Relaxed structures: Fm-3m TaN(100) on P31c Si3N4(10-10)

9 cells of TaN(100) on 2 of Si3N4(10-10), with [011] along [1-213]; the film is strained by +3.0% and −2.6% in the plane and +0.2% along its normal. The learned potential PET-MAD placed the film on the substrate, for up to three pairs of terminations. DFT then relaxed up to 6 Å on each side of the interface, with the rest of the substrate held and the rest of the film rigid, and the same atoms of each slab alone.

The interface (150 N, 72 Si and 54 Ta atoms), relaxed in r2SCAN+rVV10:
276
Lattice="5.6136 7.7442 0 -5.6136 7.7442 0 0 0 46.08" pbc="T T F"
Si -0.043 0.753 6.923
Si -0.043 8.497 6.923
N -4.016 8.797 7.064
N 1.598 8.797 7.064
N 2.188 3.832 7.199
N 2.188 11.576 7.199
N 0.08 6.882 7.414
N -1.338 9.376 7.395
N 4.275 9.376 7.395
N 0.08 14.626 7.414
Si -2.974 10.081 7.546
Si 2.639 10.081 7.546
N -2.663 6.314 7.771
N 2.951 6.314 7.771
Si -3.933 7.311 8.025
Si 1.681 7.311 8.025
Si -2.955 4.718 8.514
Si 2.658 4.718 8.514
Si -1.159 6.425 8.534
Si 4.455 6.425 8.534
N -1.267 4.861 9.21
Si -1.208 9.325 9.213
Si 4.406 9.325 9.213
N -1.267 12.605 9.21
N -2.721 10.049 9.364
N 2.893 10.049 9.364
N 0.167 2.43 9.702
N -4.028 7.73 9.694
N -1.152 7.704 9.708
N 1.585 7.73 9.694
N 4.462 7.704 9.708
N 0.167 10.174 9.702
N 1.467 4.974 9.828
N 1.467 12.718 9.828
Si -0.031 4.106 10.139
Si -0.031 11.85 10.139
Si -4.014 9.356 10.226
Si 1.6 9.355 10.226
Si -3.997 6.413 10.778
Si 1.617 6.413 10.778
Si -1.172 7.4 11.38
Si 4.442 7.4 11.38
N -2.595 6.502 11.776
N 0.223 6.506 11.799
N 3.018 6.502 11.776
N 0.223 14.25 11.799
N -0.316 3.872 11.871
N -4.083 9.431 11.947
N 1.53 9.431 11.947
N -0.316 11.616 11.871
N -1.277 8.902 12.252
N 4.337 8.902 12.252
Si -0.001 2.301 12.522
Si -0.001 10.045 12.522
Si -0.001 5.221 12.906
Si -0.001 12.966 12.906
Si -2.808 9.093 13.072
Si 2.806 9.093 13.072
Si -2.808 6.173 13.456
Si 2.806 6.173 13.456
N 1.53 5.03 13.727
N 1.53 12.774 13.727
N -1.277 5.559 14.032
N -1.277 13.303 14.032
N -3.123 7.744 14.107
N 2.491 7.744 14.107
N 0.218 2.664 14.209
N -2.589 10.372 14.23
N 0.218 10.409 14.209
N 3.025 10.372 14.23
Si 1.64 3.558 14.643
Si 1.64 11.303 14.643
Si -1.166 2.557 15.221
Si -1.166 10.301 15.221
Si -1.166 5.501 15.764
Si -2.808 7.966 15.793
Si 2.806 7.966 15.793
Si -1.166 13.245 15.764
N -1.277 8.772 16.038
N 4.337 8.772 16.038
N -1.163 3.872 16.343
N 1.644 3.872 16.343
N -2.589 6.324 16.322
N 3.025 6.324 16.322
N -1.163 11.616 16.343
N 1.644 11.616 16.343
N 0.218 6.324 16.364
N 0.218 14.068 16.364
N -4.083 8.772 16.648
N 1.53 8.772 16.648
Si -0.001 0.222 16.892
Si -3.973 5.501 16.921
Si 1.64 5.501 16.921
Si -0.001 7.966 16.892
Si 1.64 2.557 17.464
Si 1.64 10.301 17.464
Si -1.166 3.558 18.042
Si -1.166 11.303 18.042
N 0.218 2.628 18.455
N -2.589 10.409 18.476
N 0.218 10.372 18.455
N 3.024 10.409 18.476
N -0.316 7.744 18.578
N 5.298 7.744 18.578
N 1.53 5.559 18.654
N 1.53 13.303 18.654
N -1.277 5.03 18.959
N -1.277 12.774 18.959
Si -0.001 6.173 19.229
Si -0.001 13.917 19.229
Si -0.001 1.349 19.613
Si -0.001 9.093 19.613
Si -2.808 5.221 19.779
Si 2.806 5.221 19.779
Si -2.808 10.045 20.163
Si 2.806 10.045 20.163
N -4.083 8.902 20.433
N 1.53 8.902 20.433
N -1.277 9.449 20.728
N 2.491 3.876 20.84
N 4.362 9.455 20.766
N 2.53 11.626 20.845
N -2.58 6.495 20.928
N 0.215 6.513 20.918
N 3.026 6.495 20.92
N 0.225 14.251 20.915
Si -3.97 7.413 21.34
Si 1.637 7.421 21.32
Si -1.172 6.436 21.933
Si 4.441 6.398 21.906
Si -1.173 9.413 22.45
Si -2.768 4.114 22.542
Si 2.758 4.093 22.546
Si 4.418 9.353 22.502
N -1.308 12.657 22.801
N -1.308 4.989 22.913
N -3.958 7.713 23.035
N 4.421 7.699 23.007
N -1.18 7.79 22.991
N 1.629 7.773 22.99
N -2.622 10.186 23.031
N 3.01 10.199 23.031
N 0.194 10.27 23.036
N 0.084 2.307 23.438
N 1.584 12.656 23.431
N 1.541 4.859 23.486
Si 1.592 9.404 23.54
Si -3.971 9.327 23.612
Si 0.009 11.897 23.669
Si 1.64 6.453 24.122
Si -0.119 4.691 24.204
Si -3.955 6.455 24.233
Si 4.434 7.27 24.67
Si -1.105 7.388 24.66
N 0.132 6.306 24.892
N 0.211 14.192 25.123
Si -0.19 2.214 25.222
N 2.859 6.78 25.258
N 1.52 9.402 25.292
N -0.265 11.653 25.344
N -2.667 6.923 25.364
N -4.106 9.361 25.395
N -0.543 3.792 25.624
N 4.312 8.703 25.646
N -1.093 8.841 25.607
Si 0.044 10.111 25.932
Si 2.621 8.345 26.05
Si -2.754 8.571 26.091
Ta 0.154 13.091 26.866
N 1.88 12.396 27.644
N 1.52 3.687 27.73
N -0.42 6.15 27.737
N 2.069 8.062 27.668
N 0.038 10.373 27.662
N -4.793 7.162 27.815
N -2.517 8.738 27.78
N -1.624 13.096 27.775
Ta -0.542 4.115 27.874
N -1.232 2.074 28.022
Ta -2.683 6.419 27.985
Ta 0.945 1.587 28.145
Ta 1.865 5.816 28.07
Ta 4.333 7.593 28.123
Ta -0.293 8.193 28.067
Ta 2.289 10.423 28.091
Ta -2.103 11.005 28.146
Ta -3.116 4.578 29.917
Ta 3.831 5.467 30.029
Ta -0.64 6.313 29.99
Ta -5.016 7.081 30.016
Ta 1.87 8.015 29.959
Ta -2.344 8.893 30.001
Ta 0.148 10.56 29.952
Ta -0.96 2.048 30.13
Ta 1.331 3.69 30.061
N -0.859 4.175 30.155
N 1.581 5.861 30.202
N -2.802 6.742 30.161
N 2.393 10.108 30.199
N -2.031 11.038 30.245
N 0.407 12.682 30.232
N 4.049 7.653 30.255
N -0.228 8.444 30.265
N -4.47 9.195 30.272
N 1.413 3.657 32.238
N -2.96 4.511 32.156
N -0.476 6.243 32.207
N -4.853 7.08 32.219
N 2.013 7.97 32.169
N -2.318 8.788 32.195
N 0.167 10.521 32.17
N -1.711 13.095 32.219
N -1.084 1.924 32.281
Ta -0.77 4.099 32.442
Ta 1.736 5.828 32.454
Ta -2.654 6.647 32.46
Ta 4.212 7.505 32.487
Ta -0.127 8.374 32.489
Ta -4.471 9.227 32.492
Ta 2.354 10.113 32.462
Ta -2.003 10.939 32.476
Ta 0.489 12.657 32.464
Ta -1.399 2.201 34.44
Ta 1.096 3.922 34.44
Ta -3.27 4.782 34.44
Ta 3.591 5.643 34.44
Ta -0.775 6.503 34.44
Ta -5.141 7.364 34.44
Ta 1.72 8.224 34.44
Ta -2.646 9.084 34.44
Ta -0.151 10.805 34.44
N 0.772 1.776 34.632
N -1.099 4.358 34.632
N 1.396 6.078 34.632
N -2.97 6.939 34.632
N 3.891 7.799 34.632
N -0.475 8.66 34.632
N 2.019 10.381 34.632
N -2.347 11.241 34.632
N 0.148 12.962 34.632
N -1.33 2.143 36.643
N 1.165 3.864 36.643
N -3.201 4.725 36.643
N 3.66 5.585 36.643
N -0.706 6.446 36.643
N -5.072 7.306 36.643
N 1.789 8.167 36.643
N -2.577 9.027 36.643
N -0.082 10.748 36.643
Ta 0.854 1.717 36.887
Ta -1.018 4.298 36.887
Ta 1.477 6.019 36.887
Ta -2.889 6.88 36.887
Ta 3.972 7.74 36.887
Ta -0.394 8.601 36.887
Ta 2.101 10.322 36.887
Ta -2.265 11.182 36.887
Ta 0.23 12.903 36.887
Ta -1.413 2.22 38.81
Ta 1.082 3.941 38.81
Ta -3.284 4.801 38.81
Ta 3.577 5.662 38.81
Ta -0.789 6.522 38.81
Ta -5.155 7.383 38.81
Ta 1.706 8.243 38.81
Ta -2.66 9.104 38.81
Ta -0.165 10.825 38.81
N 0.77 1.79 39.166
N -1.101 4.371 39.166
N 1.394 6.092 39.166
N -2.972 6.953 39.166
N 3.889 7.813 39.166
N -0.477 8.674 39.166
N 2.018 10.395 39.166
N -2.349 11.255 39.166
N 0.146 12.976 39.166

The strained slab of Fm-3m TaN(100) alone (54 N and 54 Ta atoms), relaxed in r2SCAN+rVV10:
108
Lattice="5.6136 7.7442 0 -5.6136 7.7442 0 0 0 25.6" pbc="T T F"
N -0.869 1.851 7.109
N 1.623 3.568 7.124
N -2.745 4.427 7.101
N -0.252 6.153 7.095
N -4.619 7.004 7.116
N 2.24 7.874 7.103
N -2.122 8.726 7.102
N 0.379 10.447 7.096
N -1.501 13.034 7.128
Ta -0.554 4.004 7.483
Ta 1.931 5.725 7.487
Ta -2.41 6.572 7.481
Ta 4.439 7.447 7.487
Ta 0.069 8.304 7.479
Ta -4.285 9.156 7.485
Ta 2.572 10.021 7.481
Ta -1.78 10.876 7.484
Ta 0.704 12.593 7.484
Ta -1.031 1.939 9.412
Ta 1.471 3.686 9.416
Ta -2.904 4.533 9.411
Ta -0.406 6.24 9.408
Ta -4.76 7.13 9.411
Ta 2.113 7.973 9.412
Ta -2.27 8.837 9.41
Ta 0.221 10.558 9.408
Ta -1.667 13.136 9.416
N -0.72 4.099 9.605
N 1.767 5.846 9.613
N -2.586 6.696 9.604
N 4.286 7.544 9.614
N -0.079 8.405 9.596
N -4.458 9.293 9.607
N 2.4 10.137 9.602
N -1.966 10.999 9.607
N 0.519 12.731 9.603
N -0.925 1.887 11.61
N 1.572 3.604 11.614
N -2.797 4.465 11.607
N -0.302 6.188 11.606
N -4.664 7.046 11.611
N 2.197 7.905 11.61
N -2.173 8.769 11.608
N 0.322 10.489 11.606
N -1.55 13.073 11.613
Ta -0.597 4.031 11.855
Ta 1.897 5.745 11.859
Ta -2.466 6.607 11.857
Ta 4.397 7.473 11.859
Ta 0.029 8.33 11.854
Ta -4.337 9.188 11.857
Ta 2.521 10.047 11.856
Ta -1.842 10.912 11.858
Ta 0.651 12.631 11.855
Ta -1.244 2.153 13.827
Ta 1.25 3.874 13.827
Ta -3.116 4.734 13.827
Ta 3.745 5.595 13.827
Ta -0.621 6.455 13.827
Ta -4.987 7.316 13.827
Ta 1.874 8.176 13.827
Ta -2.492 9.037 13.827
Ta 0.003 10.758 13.827
N 0.926 1.728 14.018
N -0.945 4.31 14.018
N 1.55 6.031 14.018
N -2.816 6.891 14.018
N 4.045 7.752 14.018
N -0.321 8.612 14.018
N 2.173 10.333 14.018
N -2.193 11.193 14.018
N 0.302 12.914 14.018
N -1.176 2.096 16.03
N 1.319 3.817 16.03
N -3.047 4.677 16.03
N 3.814 5.537 16.03
N -0.552 6.398 16.03
N -4.918 7.258 16.03
N 1.943 8.119 16.03
N -2.423 8.979 16.03
N 0.072 10.7 16.03
Ta 1.008 1.669 16.274
Ta -0.864 4.25 16.274
Ta 1.631 5.971 16.274
Ta -2.735 6.832 16.274
Ta 4.126 7.692 16.274
Ta -0.24 8.553 16.274
Ta 2.255 10.274 16.274
Ta -2.111 11.134 16.274
Ta 0.384 12.855 16.274
Ta -1.258 2.172 18.197
Ta 1.236 3.893 18.197
Ta -3.13 4.754 18.197
Ta 3.731 5.614 18.197
Ta -0.635 6.474 18.197
Ta -5.001 7.335 18.197
Ta 1.86 8.195 18.197
Ta -2.506 9.056 18.197
Ta -0.011 10.777 18.197
N 0.924 1.742 18.553
N -0.947 4.324 18.553
N 1.548 6.044 18.553
N -2.818 6.905 18.553
N 4.043 7.765 18.553
N -0.323 8.626 18.553
N 2.171 10.347 18.553
N -2.195 11.207 18.553
N 0.3 12.928 18.553
